Relaxed structures: F-43m AlAs(110) on C2/c Nb2O5(100)

5 cells of AlAs(110) on 4 of Nb2O5(100), with [001] along [001]; the film is strained by −2.2% and −2.8% in the plane and +1.6% along its normal. The learned potential PET-MAD placed the film on the substrate, for up to three pairs of terminations. DFT then relaxed up to 6 Å on each side of the interface, with the rest of the substrate held and the rest of the film rigid, and the same atoms of each slab alone.

The strained slab of F-43m AlAs(110) alone (45 Al and 45 As atoms), relaxed in r2SCAN+rVV10:
90
Lattice="0 5.5447 0 -19.4721 0 0 0 0 30.24" pbc="T T F"
As -17.085 4.625 6.733
As -13.191 4.625 6.733
As -9.296 4.625 6.733
As -5.402 4.625 6.733
As -1.508 4.625 6.733
Al -19.032 3.438 7.436
Al -15.138 3.438 7.436
Al -11.243 3.437 7.435
Al -7.349 3.437 7.435
Al -3.455 3.438 7.436
Al -17.084 0.216 8.915
Al -13.19 0.216 8.915
Al -9.296 0.216 8.915
Al -5.401 0.216 8.915
Al -1.507 0.216 8.915
As -19.032 1.652 9.046
As -15.137 1.652 9.046
As -11.243 1.652 9.046
As -7.348 1.652 9.046
As -3.454 1.652 9.046
As -17.084 4.461 11.022
As -13.19 4.461 11.022
As -9.295 4.461 11.022
As -5.401 4.461 11.022
As -1.507 4.461 11.022
Al -19.032 3.023 11.076
Al -15.137 3.023 11.076
Al -11.243 3.023 11.076
Al -7.348 3.023 11.076
Al -3.454 3.023 11.076
Al -17.085 0.234 13.084
Al -13.19 0.234 13.084
Al -9.296 0.234 13.084
Al -5.401 0.234 13.084
Al -1.507 0.234 13.084
As -19.032 1.658 13.084
As -15.137 1.658 13.084
As -11.243 1.658 13.084
As -7.349 1.658 13.084
As -3.454 1.658 13.084
Al -19.032 3.006 15.119
Al -15.138 3.006 15.119
Al -11.243 3.006 15.119
Al -7.349 3.006 15.119
Al -3.454 3.006 15.119
As -17.085 4.43 15.119
As -13.19 4.43 15.119
As -9.296 4.43 15.119
As -5.401 4.43 15.119
As -1.507 4.43 15.119
Al -17.085 0.234 17.154
Al -13.19 0.234 17.154
Al -9.296 0.234 17.154
Al -5.401 0.234 17.154
Al -1.507 0.234 17.154
As -19.032 1.658 17.154
As -15.137 1.658 17.154
As -11.243 1.658 17.154
As -7.349 1.658 17.154
As -3.454 1.658 17.154
Al -19.031 3.026 19.159
Al -15.137 3.026 19.159
Al -11.242 3.026 19.159
Al -7.348 3.026 19.159
Al -3.454 3.026 19.159
As -17.085 4.461 19.21
As -13.19 4.461 19.21
As -9.296 4.461 19.21
As -5.401 4.461 19.21
As -1.507 4.461 19.21
As -19.033 1.656 21.183
As -15.139 1.656 21.183
As -11.244 1.656 21.183
As -7.35 1.656 21.183
As -3.455 1.656 21.183
Al -17.085 0.218 21.322
Al -13.191 0.218 21.322
Al -9.296 0.218 21.322
Al -5.402 0.218 21.322
Al -1.507 0.218 21.322
Al -19.035 3.452 22.787
Al -15.141 3.452 22.787
Al -11.246 3.452 22.787
Al -7.352 3.452 22.787
Al -3.458 3.452 22.787
As -17.088 4.629 23.496
As -13.194 4.629 23.496
As -9.3 4.629 23.496
As -5.405 4.629 23.496
As -1.511 4.629 23.496
